Relaxed structures: I4/mmm TiAl3(112) on P63/mmc Tc(10-11)

2 cells of TiAl3(112) on 4 of Tc(10-11), with [1-10] along [1-210]; the film is strained by +1.3% and −1.6% in the plane and +0.3% along its normal. The learned potential PET-MAD placed the film on the substrate, for up to three pairs of terminations. DFT then relaxed up to 6 Å on each side of the interface, with the rest of the substrate held and the rest of the film rigid, and the same atoms of each slab alone.

The interface (36 Al, 48 Tc and 12 Ti atoms), relaxed in r2SCAN+rVV10:
96
Lattice="-5.4666 0 0 0 -9.9513 0 0 0 38.4" pbc="T T F"
Tc -2.738 -5.131 7.172
Tc -0.004 -5.131 7.172
Tc -4.104 -0.155 7.172
Tc -1.371 -0.155 7.172
Tc -4.092 -7.387 7.438
Tc -1.359 -7.387 7.438
Tc -5.459 -2.411 7.438
Tc -2.726 -2.411 7.438
Tc -5.466 -8.902 9.185
Tc -2.732 -8.902 9.185
Tc -4.099 -3.926 9.185
Tc -1.366 -3.926 9.185
Tc -5.465 -6.227 9.454
Tc -2.732 -6.227 9.454
Tc -4.099 -1.252 9.454
Tc -1.365 -1.252 9.454
Tc -4.098 -7.764 11.255
Tc -1.365 -7.764 11.255
Tc -5.465 -2.788 11.255
Tc -2.732 -2.788 11.255
Tc -4.099 -5.101 11.613
Tc -1.366 -5.101 11.613
Tc -5.466 -0.125 11.613
Tc -2.733 -0.125 11.613
Tc -5.459 -6.674 13.359
Tc -2.726 -6.675 13.364
Tc -4.104 -1.7 13.363
Tc -1.371 -1.699 13.36
Tc -1.359 -8.913 13.65
Tc -0.005 -3.938 13.65
Tc -4.085 -8.921 13.66
Tc -2.745 -3.945 13.66
Tc -1.347 -5.532 15.447
Tc -0.018 -0.557 15.447
Tc -4.091 -5.552 15.454
Tc -2.739 -0.577 15.454
Tc -5.449 -7.828 15.749
Tc -1.382 -2.852 15.749
Tc -2.731 -7.832 15.785
Tc -4.099 -2.856 15.785
Tc -4.155 -9.367 17.504
Tc -1.44 -9.33 17.453
Tc -5.39 -4.355 17.453
Tc -2.676 -4.391 17.504
Tc -1.266 -6.689 17.744
Tc -0.098 -1.713 17.744
Tc -3.989 -6.678 17.792
Tc -2.842 -1.702 17.792
Ti -3.051 -8.238 19.644
Al -0.298 -8.24 19.564
Ti -3.781 -3.263 19.644
Al -1.067 -3.265 19.564
Al -5.139 -5.623 19.816
Al -2.344 -5.628 19.833
Al -4.487 -0.653 19.833
Al -1.692 -0.647 19.816
Ti -0.623 -9.556 22.053
Al -3.343 -9.539 22.086
Al -4.745 -7.074 22.065
Al -1.975 -7.085 22.051
Al -3.489 -4.563 22.086
Ti -0.741 -4.581 22.053
Al -4.858 -2.109 22.052
Al -2.088 -2.099 22.064
Al -4.775 -8.512 24.347
Al -2.052 -8.509 24.348
Ti -3.417 -6.02 24.348
Al -0.686 -6.022 24.345
Al -4.775 -3.536 24.347
Al -2.052 -3.534 24.348
Ti -3.417 -1.045 24.348
Al -0.686 -1.046 24.345
Al -4.785 -9.927 26.636
Al -2.041 -9.929 26.635
Al -3.419 -7.44 26.633
Ti -0.683 -7.438 26.636
Al -4.785 -4.952 26.636
Al -2.041 -4.954 26.635
Al -3.419 -2.464 26.633
Ti -0.683 -2.462 26.636
Ti -3.415 -8.882 28.937
Al -0.682 -8.861 28.886
Al -4.778 -6.388 28.921
Al -2.053 -6.388 28.923
Ti -3.415 -3.907 28.937
Al -0.682 -3.886 28.886
Al -4.778 -1.413 28.921
Al -2.053 -1.413 28.923
Al -4.819 -7.865 31.194
Al -2.013 -7.87 31.191
Ti -0.682 -5.317 31.154
Al -4.819 -2.89 31.194
Al -2.013 -2.895 31.191
Ti -0.682 -0.341 31.154
Al -3.414 -5.476 31.255
Al -3.414 -0.5 31.255

The strained slab of I4/mmm TiAl3(112) alone (36 Al and 12 Ti atoms), relaxed in r2SCAN+rVV10:
48
Lattice="-5.4666 0 0 0 -9.9513 0 0 0 25.6" pbc="T T F"
Al -0.681 -8.02 6.98
Al -0.681 -3.044 6.98
Ti -3.415 -8.17 7.149
Al -4.735 -5.638 7.08
Al -2.095 -5.639 7.079
Ti -3.414 -3.194 7.149
Al -4.734 -0.662 7.08
Al -2.095 -0.663 7.079
Ti -0.682 -9.573 9.328
Ti -0.681 -4.598 9.327
Al -3.415 -9.599 9.395
Al -4.783 -7.093 9.355
Al -2.047 -7.093 9.354
Al -3.415 -4.624 9.395
Al -4.783 -2.117 9.355
Al -2.048 -2.118 9.354
Al -4.774 -8.528 11.656
Al -2.051 -8.525 11.657
Ti -3.416 -6.036 11.657
Al -0.685 -6.038 11.654
Al -4.774 -3.552 11.656
Al -2.051 -3.55 11.657
Ti -3.416 -1.061 11.657
Al -0.685 -1.062 11.654
Al -4.785 -9.943 13.945
Al -2.041 -9.945 13.944
Al -3.418 -7.456 13.942
Ti -0.683 -7.454 13.945
Al -4.785 -4.968 13.945
Al -2.041 -4.97 13.944
Al -3.418 -2.48 13.942
Ti -0.683 -2.478 13.945
Ti -3.415 -8.898 16.246
Al -0.681 -8.877 16.195
Al -4.777 -6.404 16.23
Al -2.052 -6.404 16.232
Ti -3.415 -3.923 16.246
Al -0.681 -3.902 16.195
Al -4.777 -1.429 16.23
Al -2.052 -1.429 16.232
Al -4.819 -7.881 18.503
Al -2.013 -7.886 18.5
Ti -0.682 -5.333 18.463
Al -4.819 -2.906 18.503
Al -2.013 -2.911 18.5
Ti -0.682 -0.357 18.463
Al -3.413 -5.492 18.564
Al -3.413 -0.516 18.564
